Relaxed surfaces of IrCo4Pd4 (P63/mmc)

Miller indices refer to the conventional cell with roughly a = 2.7 Å, c = 38.6 Å. A slab's termination, or an adsorbate's site, needn't be the most stable one. Unless it was free, the lattice is the bulk crystal's, which may come from another functional.

A (0001) slab (8 Co, 2 Ir and 8 Pd atoms, net moment 1.6 μB), relaxed in r2SCAN with the first 14 atoms held:
18
Lattice="2.6864 0 0 -1.3432 2.3265 0 0 0 50.1964" pbc="T T F"
Ir 0 0 11.318
Co 0 1.551 13.392
Pd 0 0 15.477
Pd 1.343 0.776 17.858
Co 0 1.551 19.949
Co 1.343 0.776 21.816
Pd 0 1.551 23.907
Pd 0 0 26.289
Co 1.343 0.776 28.374
Ir 0 0 30.447
Co 1.343 0.776 32.521
Pd 0 0 34.606
Pd 0 1.551 36.987
Co 1.343 0.776 39.078
Pd 0 0 7.162
Co 0 1.551 9.231
Co 0 1.551 40.962
Pd 1.343 0.776 43.042

A (0001) slab with O added as an adsorbate (32 Co, 8 Ir, 1 O and 32 Pd atoms, net moment 7.4 μB), relaxed in r2SCAN with the first 64 atoms held:
73
Lattice="5.3728 0 0 -2.6864 4.653 0 0 0 50.1964" pbc="T T F"
Pd 1.343 0.776 5.905
Pd 4.03 0.776 5.905
Pd 0 3.102 5.905
Pd 2.686 3.102 5.905
Co 0 1.551 7.984
Co 2.686 1.551 7.984
Co -1.343 3.878 7.984
Co 1.343 3.878 7.984
Co 1.343 0.776 9.868
Co 4.03 0.776 9.868
Co 0 3.102 9.868
Co 2.686 3.102 9.868
Pd 0 1.551 11.959
Pd 2.686 1.551 11.959
Pd -1.343 3.878 11.959
Pd 1.343 3.878 11.959
Pd 0 0 14.341
Pd 2.686 0 14.341
Pd -1.343 2.327 14.341
Pd 1.343 2.327 14.341
Co 1.343 0.776 16.426
Co 4.03 0.776 16.426
Co 0 3.102 16.426
Co 2.686 3.102 16.426
Ir 0 0 18.499
Ir 2.686 0 18.499
Ir -1.343 2.327 18.499
Ir 1.343 2.327 18.499
Co 1.343 0.776 20.573
Co 4.03 0.776 20.573
Co 0 3.102 20.573
Co 2.686 3.102 20.573
Pd 0 0 22.657
Pd 2.686 0 22.657
Pd -1.343 2.327 22.657
Pd 1.343 2.327 22.657
Pd 0 1.551 25.039
Pd 2.686 1.551 25.039
Pd -1.343 3.878 25.039
Pd 1.343 3.878 25.039
Co 1.343 0.776 27.13
Co 4.03 0.776 27.13
Co 0 3.102 27.13
Co 2.686 3.102 27.13
Co 0 1.551 28.997
Co 2.686 1.551 28.997
Co -1.343 3.878 28.997
Co 1.343 3.878 28.997
Pd 1.343 0.776 31.088
Pd 4.03 0.776 31.088
Pd 0 3.102 31.088
Pd 2.686 3.102 31.088
Pd 0 0 33.47
Pd 2.686 0 33.47
Pd -1.343 2.327 33.47
Pd 1.343 2.327 33.47
Co 0 1.551 35.554
Co 2.686 1.551 35.554
Co -1.343 3.878 35.554
Co 1.343 3.878 35.554
Ir 0 0 37.628
Ir 2.686 0 37.628
Ir -1.343 2.327 37.628
Ir 1.343 2.327 37.628
Co -0.005 1.548 39.71
Co 2.691 1.548 39.71
Co -1.343 3.878 39.683
Co 1.343 3.883 39.71
Pd -1.343 2.34 41.794
Pd 1.343 2.327 41.774
Pd -2.674 4.646 41.794
Pd -0.012 4.646 41.794
O 4.03 0.776 43.101

A (0001) slab with O added as an adsorbate (32 Co, 8 Ir, 1 O and 32 Pd atoms, net moment 6.9 μB), relaxed in r2SCAN with the first 64 atoms held:
73
Lattice="5.3728 0 0 -2.6864 4.653 0 0 0 50.1964" pbc="T T F"
Pd 0 0 5.912
Pd 2.686 0 5.912
Pd -1.343 2.327 5.912
Pd 1.343 2.327 5.912
Co 0 1.551 7.981
Co 2.686 1.551 7.981
Co -1.343 3.878 7.981
Co 1.343 3.878 7.981
Ir 0 0 10.068
Ir 2.686 0 10.068
Ir -1.343 2.327 10.068
Ir 1.343 2.327 10.068
Co 0 1.551 12.142
Co 2.686 1.551 12.142
Co -1.343 3.878 12.142
Co 1.343 3.878 12.142
Pd 0 0 14.227
Pd 2.686 0 14.227
Pd -1.343 2.327 14.227
Pd 1.343 2.327 14.227
Pd 1.343 0.776 16.608
Pd 4.03 0.776 16.608
Pd 0 3.102 16.608
Pd 2.686 3.102 16.608
Co 0 1.551 18.699
Co 2.686 1.551 18.699
Co -1.343 3.878 18.699
Co 1.343 3.878 18.699
Co 1.343 0.776 20.566
Co 4.03 0.776 20.566
Co 0 3.102 20.566
Co 2.686 3.102 20.566
Pd 0 1.551 22.657
Pd 2.686 1.551 22.657
Pd -1.343 3.878 22.657
Pd 1.343 3.878 22.657
Pd 0 0 25.039
Pd 2.686 0 25.039
Pd -1.343 2.327 25.039
Pd 1.343 2.327 25.039
Co 1.343 0.776 27.124
Co 4.03 0.776 27.124
Co 0 3.102 27.124
Co 2.686 3.102 27.124
Ir 0 0 29.197
Ir 2.686 0 29.197
Ir -1.343 2.327 29.197
Ir 1.343 2.327 29.197
Co 1.343 0.776 31.271
Co 4.03 0.776 31.271
Co 0 3.102 31.271
Co 2.686 3.102 31.271
Pd 0 0 33.356
Pd 2.686 0 33.356
Pd -1.343 2.327 33.356
Pd 1.343 2.327 33.356
Pd 0 1.551 35.737
Pd 2.686 1.551 35.737
Pd -1.343 3.878 35.737
Pd 1.343 3.878 35.737
Co 1.343 0.776 37.828
Co 4.03 0.776 37.828
Co 0 3.102 37.828
Co 2.686 3.102 37.828
Co 2.686 1.547 39.704
Co 0 1.551 39.686
Co -1.34 3.879 39.704
Co 1.34 3.88 39.704
Pd 1.334 0.78 41.798
Pd 4.038 0.78 41.798
Pd 0 3.092 41.798
Pd 2.686 3.102 41.78
O 2.686 0 43.118

A (0001) slab with O added as an adsorbate (32 Co, 8 Ir, 1 O and 32 Pd atoms, net moment 7.7 μB), relaxed in r2SCAN with the first 64 atoms held:
73
Lattice="5.3728 0 0 -2.6864 4.653 0 0 0 50.1964" pbc="T T F"
Pd 1.343 0.776 5.905
Pd 4.03 0.776 5.905
Pd 0 3.102 5.905
Pd 2.686 3.102 5.905
Co 0 1.551 7.984
Co 2.686 1.551 7.984
Co -1.343 3.878 7.984
Co 1.343 3.878 7.984
Co 1.343 0.776 9.868
Co 4.03 0.776 9.868
Co 0 3.102 9.868
Co 2.686 3.102 9.868
Pd 0 1.551 11.959
Pd 2.686 1.551 11.959
Pd -1.343 3.878 11.959
Pd 1.343 3.878 11.959
Pd 0 0 14.341
Pd 2.686 0 14.341
Pd -1.343 2.327 14.341
Pd 1.343 2.327 14.341
Co 1.343 0.776 16.426
Co 4.03 0.776 16.426
Co 0 3.102 16.426
Co 2.686 3.102 16.426
Ir 0 0 18.499
Ir 2.686 0 18.499
Ir -1.343 2.327 18.499
Ir 1.343 2.327 18.499
Co 1.343 0.776 20.573
Co 4.03 0.776 20.573
Co 0 3.102 20.573
Co 2.686 3.102 20.573
Pd 0 0 22.657
Pd 2.686 0 22.657
Pd -1.343 2.327 22.657
Pd 1.343 2.327 22.657
Pd 0 1.551 25.039
Pd 2.686 1.551 25.039
Pd -1.343 3.878 25.039
Pd 1.343 3.878 25.039
Co 1.343 0.776 27.13
Co 4.03 0.776 27.13
Co 0 3.102 27.13
Co 2.686 3.102 27.13
Co 0 1.551 28.997
Co 2.686 1.551 28.997
Co -1.343 3.878 28.997
Co 1.343 3.878 28.997
Pd 1.343 0.776 31.088
Pd 4.03 0.776 31.088
Pd 0 3.102 31.088
Pd 2.686 3.102 31.088
Pd 0 0 33.47
Pd 2.686 0 33.47
Pd -1.343 2.327 33.47
Pd 1.343 2.327 33.47
Co 0 1.551 35.554
Co 2.686 1.551 35.554
Co -1.343 3.878 35.554
Co 1.343 3.878 35.554
Ir 0 0 37.628
Ir 2.686 0 37.628
Ir -1.343 2.327 37.628
Ir 1.343 2.327 37.628
Co 0 1.551 39.676
Co 2.686 1.598 39.712
Co -1.383 3.854 39.712
Co 1.383 3.854 39.712
Pd 2.686 0 41.738
Pd 1.366 2.34 41.811
Pd 4.007 2.34 41.811
Pd 2.686 4.627 41.811
O 0 1.551 43.095
